Relaxed structures from a DFT study of the aqueous cleavage of the Si-O bond of Si(OSiH3)F2-OSiH3 (a cluster model of SiO2) by HF; 6 further explicit waters

They can include metastable forms and fragments. Learned potentials proposed many of the starting structures.

The reactants' complex (3 F, 19 H, 8 O and 3 Si atoms, singlet), relaxed in B3LYP-D4 in a continuum of water:
33
pbc="F F F"
F -1.408 -2.078 2.138
Si -0.459 -0.874 1.68
F -0.04 -1.283 0.198
O -1.341 0.454 1.687
Si -1.459 2.082 1.984
O 0.805 -0.874 2.65
Si 2.231 -0.242 3.21
F 1.012 -0.335 -2.928
O 1.36 1.263 0.439
O -0.097 1.43 -1.736
O -2.576 0.828 -1.389
O -0.517 -2.476 -2.919
O 2.841 -0.491 -1.006
O -2.787 -1.854 -1.547
H -1.254 2.836 0.731
H -0.446 2.467 2.991
H -2.821 2.326 2.507
H 3.297 -0.456 2.209
H 2.552 -0.976 4.454
H 2.064 1.198 3.501
H -2.685 -0.162 -1.43
H 1.839 2.069 0.68
H 0.384 1.451 -0.848
H -1.08 1.187 -1.581
H 0.37 0.642 -2.299
H 2.025 0.674 -0.005
H -3.114 1.176 -2.116
H 0 -3.195 -2.524
H 0.088 -1.689 -2.917
H 3.699 -0.199 -1.347
H 2.231 -0.481 -1.787
H -2.764 -2.284 -0.679
H -1.948 -2.13 -2

The products' complex (3 F, 19 H, 8 O and 3 Si atoms, singlet), relaxed in B3LYP-D4 in a continuum of water:
33
pbc="F F F"
F 1.538 -3.766 0.614
Si 0.485 -2.562 0.269
F -0.796 -3.558 0.814
O 0.178 -1.435 1.46
Si -1.156 -1.199 2.423
O -0.965 1.68 0.156
Si -2.219 2.494 0.876
F 1.793 -1.63 -0.301
O 2.16 0.32 2.228
O 1.597 1.972 0.345
O 0.567 1.16 -3.581
O 2.412 0.664 -1.65
O -0.227 -2.431 -1.242
O -1.27 0.024 -1.884
H -0.967 0.118 3.073
H -2.392 -1.178 1.61
H -1.251 -2.246 3.466
H -3.246 1.545 1.37
H -1.624 3.241 2.006
H -2.853 3.437 -0.079
H 2.198 -0.232 -1.317
H 3.052 -0.05 2.138
H 1.546 -0.401 1.95
H 0.584 1.91 0.294
H 1.873 1.367 1.127
H -0.18 0.748 -3.084
H 0.656 0.634 -4.39
H 1.952 1.486 -0.514
H 1.794 0.822 -2.411
H -1.023 -2.976 -1.336
H -0.896 -0.867 -1.674
H -2.188 -0.131 -2.154
H -1.13 1.042 -0.599

An intermediate (3 F, 19 H, 8 O and 3 Si atoms, singlet), relaxed in B3LYP-D4 in a continuum of water:
33
pbc="F F F"
F 2.442 -1.345 2.222
Si 1.125 -0.463 1.563
F 0.403 -0.519 3.031
O 2.129 0.806 1.168
Si 3.759 1.038 1.405
O 0.828 -1.667 0.452
Si 1.513 -3.167 0.238
F -0.214 0.42 0.986
O -0.573 -0.958 -1.867
O -0.737 1.549 -2.12
O 1.152 2.61 -0.719
O -2.989 2.171 -1.029
O -3.092 -1.753 -1.172
O -2.892 0.157 0.809
H 4.094 1.014 2.847
H 4.058 2.38 0.853
H 4.553 0.021 0.678
H 1.368 -3.994 1.458
H 0.766 -3.796 -0.875
H 2.942 -3.053 -0.135
H -1.638 1.819 -1.715
H -1.494 -1.283 -1.696
H -0.086 -1.153 -1.035
H -0.654 0.51 -2.016
H 0.001 1.98 -1.556
H 1.417 1.986 -0.004
H 0.857 3.413 -0.263
H -3.085 1.478 -0.328
H -3.74 2.041 -1.629
H -3.157 -1.111 -0.426
H -3.785 -1.489 -1.795
H -1.93 0.194 1.005
H -3.344 0.165 1.667

An intermediate (3 F, 19 H, 8 O and 3 Si atoms, singlet), relaxed in B3LYP-D4 in a continuum of water:
33
pbc="F F F"
F 1.352 -2.06 0.288
Si 1.686 -0.42 0.604
F 2.608 -0.86 1.931
O 1.805 1.244 0.928
Si 2.49 2.56 0.261
O 0.594 -0.035 -0.906
Si 0.959 -0.368 -2.518
F 2.989 -0.464 -0.469
O -3.395 -0.017 -0.547
O 0.136 -0.431 1.616
O -0.652 -3.586 -0.72
O -1.243 1.613 -0.572
O -1.948 -1.864 0.892
O -0.948 1.96 2.176
H 3.974 2.522 0.356
H 2.007 3.755 0.998
H 2.124 2.712 -1.171
H -0.303 -0.129 -3.255
H 2.012 0.537 -3.022
H 1.374 -1.778 -2.635
H -1.74 1.971 2.737
H -2.956 -0.75 -0.052
H -3.63 -0.394 -1.408
H -0.225 0.461 1.877
H -0.643 -1.013 1.349
H 0.171 -3.095 -0.515
H -0.799 -3.454 -1.669
H -0.188 0.671 -0.743
H -2.077 1.072 -0.624
H -1.594 -2.569 0.287
H -1.188 1.895 0.368
H -2.392 -2.329 1.618
H -0.36 2.642 2.54

An intermediate (3 F, 19 H, 8 O and 3 Si atoms, singlet), relaxed in B3LYP-D4 in a continuum of water:
33
pbc="F F F"
F 0.834 -0.836 -0.609
Si -0.375 0.333 -0.895
F -1.493 1.585 -1.188
O -1.584 -0.904 -1.03
Si -3.094 -0.841 -1.665
O -0.602 0.542 0.849
Si -1.456 1.732 1.619
F 0.002 0.304 -2.554
O 2.482 -1.227 1.482
O 0.971 1.666 -0.747
O 2.451 1.561 1.443
O 2.335 1.746 -3.048
O -1.061 -3.043 0.574
O -0.001 -1.461 2.264
H -3.101 -0.288 -3.043
H -3.605 -2.235 -1.713
H -4.025 -0.038 -0.83
H -1.248 1.504 3.071
H -0.958 3.084 1.274
H -2.909 1.653 1.337
H -0.25 -0.602 1.721
H 2.13 -1.215 0.566
H 3.206 -1.871 1.496
H 1.546 1.63 0.077
H 1.572 1.743 -1.538
H 2.636 0.604 1.572
H 3.32 1.978 1.336
H 1.699 1.087 -3.38
H 3.193 1.293 -3.054
H -1.284 -2.316 -0.067
H -1.91 -3.432 0.836
H 0.997 -1.525 2.155
H -0.416 -2.212 1.689
